Relaxed surfaces of AsRbF6 (R-3m)

Miller indices refer to the conventional cell with roughly a = 5.5 Å, c = 14.8 Å. A slab's termination, or an adsorbate's site, needn't be the most stable one. Unless it was free, the lattice is the bulk crystal's, which may come from another functional.

A (01-12) slab (3 As, 18 F and 3 Rb atoms), relaxed in r2SCAN:
24
Lattice="5.4325 0 0 0 5.8607 0 0 0 26.1247" pbc="T T F"
F 1.239 0.252 7.971
F 4.193 0.252 7.971
F 0 2.376 8.29
As 0 0.805 9.044
Rb 2.716 3.774 9.191
F 0 5.109 9.839
F 1.223 1.357 10.164
F 4.21 1.357 10.164
F 1.488 3.64 11.95
F 3.945 3.64 11.95
F 2.716 5.741 12.318
Rb 0 1.238 13.062
As 2.716 4.168 13.062
F 2.716 2.595 13.807
F 1.488 4.696 14.174
F 3.945 4.696 14.174
F 1.223 1.118 15.961
F 4.21 1.118 15.961
F 0 3.228 16.285
Rb 2.716 4.562 16.934
As 0 1.67 17.08
F 0 0.099 17.835
F 1.239 2.224 18.154
F 4.193 2.224 18.154

A (12-32) slab (6 As, 36 F and 6 Rb atoms), relaxed in r2SCAN with the first 22 atoms held:
48
Lattice="7.9912 0 0 3.0879 9.1562 0 0 0 27.1022" pbc="T T F"
F 4.874 0.396 11.409
F 7.877 5.55 11.452
F 2.512 1.065 11.616
F 8.567 3.256 12.027
F 6.206 3.925 12.235
F 6.29 7.928 12.191
As 3.693 0.366 12.686
Rb 7.689 0.366 12.686
F 4.268 5.963 13.138
F 4.184 1.96 13.182
F 9.899 6.632 13.346
F 7.961 8.823 13.757
F 2.597 4.339 13.921
F 2.512 0.336 13.964
As 3.088 5.933 14.416
Rb 7.083 5.933 14.416
F 8.567 2.374 14.867
F 3.579 7.527 14.911
F 6.206 3.043 15.075
F 4.268 5.234 15.486
F 6.895 0.75 15.65
F 9.899 5.903 15.694
F 4.427 7.693 8.02
F 9.938 8.036 8.135
F 2.92 5.843 8.696
As 3.186 7.483 9.212
Rb 7.179 7.428 9.379
F 8.577 4.008 9.69
F 3.456 9.09 9.799
F 6.201 4.662 9.883
F 4.394 6.886 10.336
F 6.88 2.361 10.475
F 9.962 7.262 10.462
As 7.385 3.942 10.946
Rb 3.347 4.1 11.033
Rb 3.434 2.2 16.069
As 7.387 2.357 16.156
F 7.892 3.938 16.627
F 7.898 8.193 16.64
F 5.475 8.569 16.766
F 0.58 1.638 17.219
F 6.412 6.365 17.303
F 6.196 2.292 17.412
Rb 10.681 8.027 17.724
As 6.683 7.972 17.89
F 3.861 0.456 18.406
F 7.922 7.42 18.967
F 5.442 7.763 19.083

A (11-26) slab (6 As, 36 F and 6 Rb atoms), relaxed in r2SCAN with the first 18 atoms held:
48
Lattice="7.9912 0 0 -3.693 8.6543 0 0 0 28.1916" pbc="T T F"
F 6.689 1.311 12.095
F 0.635 6.929 12.437
F 5.018 2.913 12.923
F 2.996 7.165 13.097
Rb -2.18 5.89 13.181
As 1.815 5.89 13.181
F 0.635 4.614 13.265
F 2.306 0.213 13.439
F 2.996 4.85 13.925
F 0.635 1.814 14.267
F 1.325 6.452 14.753
F 2.996 2.05 14.926
As 1.815 0.775 15.011
Rb 5.811 0.775 15.011
F -3.058 8.154 15.095
F -1.387 3.752 15.268
F -0.697 8.39 15.754
F 4.933 5.353 16.096
F -2.015 7.116 7.796
F 0.129 0.019 8.961
F 2.557 0.145 9.376
As -2.339 7.524 9.428
F 4.432 6.295 9.56
Rb 1.692 7.588 9.724
F 5.97 1.758 9.788
F -1.108 6.42 9.985
F 4.275 3.354 10.634
F -2.648 7.956 11.108
F -1.317 3.622 11.248
As 5.491 2.352 11.344
Rb 1.509 2.222 11.388
F 4.332 1.05 11.479
F 2.298 5.329 11.602
F 1.333 1.335 16.59
F -0.701 5.615 16.712
As 6.131 4.312 16.848
Rb 2.122 4.443 16.803
F 4.948 3.042 16.944
F 2.586 7.363 17.083
F -0.644 3.311 17.558
F 4.739 0.244 18.207
F 5.653 4.906 18.403
Rb -1.754 7.731 18.468
F 7.191 0.369 18.632
F 1.074 6.519 18.816
As 2.277 7.794 18.763
F 3.501 6.646 19.23
F 1.953 8.202 20.395
